Relaxed surfaces of Sc3ZrN4 (Cmmm)

Miller indices refer to the conventional cell with roughly a = 6.4 Å, b = 9.0 Å, c = 3.2 Å. A slab's termination, or an adsorbate's site, needn't be the most stable one. Unless it was free, the lattice is the bulk crystal's, which may come from another functional.

A (010) slab (12 N, 9 Sc and 3 Zr atoms), relaxed in r2SCAN with the first 8 atoms held:
24
Lattice="3.1965 0 0 0 6.3903 0 0 0 26.2964" pbc="T T F"
N 0 0 12.035
Sc 1.598 1.598 12.025
N 0 3.195 12.014
Sc 1.598 4.793 12.025
Zr 0 0 14.282
N 1.598 1.591 14.282
Sc 0 3.195 14.282
N 1.598 4.799 14.282
N 0 0 7.547
Sc 1.598 1.575 7.568
N 0 3.195 7.569
Sc 1.598 4.815 7.568
N 1.598 1.602 9.742
N 1.598 4.788 9.742
Sc 0 0 9.783
Zr 0 3.195 9.773
Sc 1.598 1.583 16.513
Sc 1.598 4.807 16.513
N 0 0 16.564
N 0 3.195 16.598
Sc 0 0 18.708
Zr 0 3.195 18.693
N 1.598 1.616 18.787
N 1.598 4.774 18.787

A (201) slab (20 N, 15 Sc and 5 Zr atoms), relaxed in r2SCAN:
40
Lattice="6.388 0 0 0.0074 6.388 0 0 0 24.0485" pbc="T T F"
N 3.209 3.205 7.537
N 6.378 3.207 7.533
N 3.214 6.374 7.533
N 6.381 6.374 7.522
Sc 1.59 1.588 7.584
Sc 4.799 1.591 7.585
Sc 1.596 4.797 7.585
Zr 4.807 4.801 7.599
N 1.597 1.596 9.732
N 4.786 1.602 9.746
N 1.607 4.784 9.746
N 4.795 4.79 9.708
Sc 0.009 0.009 9.796
Sc 3.188 0.003 9.788
Sc 0.007 3.188 9.788
Zr 3.184 3.181 9.795
N 3.192 0.001 12.024
Zr 1.598 1.596 12.024
Sc 4.792 1.596 12.024
N 0.004 3.192 12.024
N 3.203 3.2 12.027
Sc 1.602 4.79 12.024
Sc 4.796 4.79 12.024
N 6.388 6.381 12.021
Zr 0.012 0.012 14.254
Sc 3.189 0.005 14.26
N 1.599 1.597 14.317
N 4.798 1.591 14.302
Sc 0.009 3.189 14.26
Sc 3.187 3.183 14.253
N 1.597 4.796 14.302
N 4.796 4.791 14.341
Zr 4.785 4.779 16.45
Sc 1.607 1.605 16.465
Sc 4.785 1.602 16.463
N 3.211 3.207 16.526
N 6.377 3.206 16.516
Sc 1.607 4.783 16.463
N 3.213 6.374 16.516
N 6.383 6.375 16.512
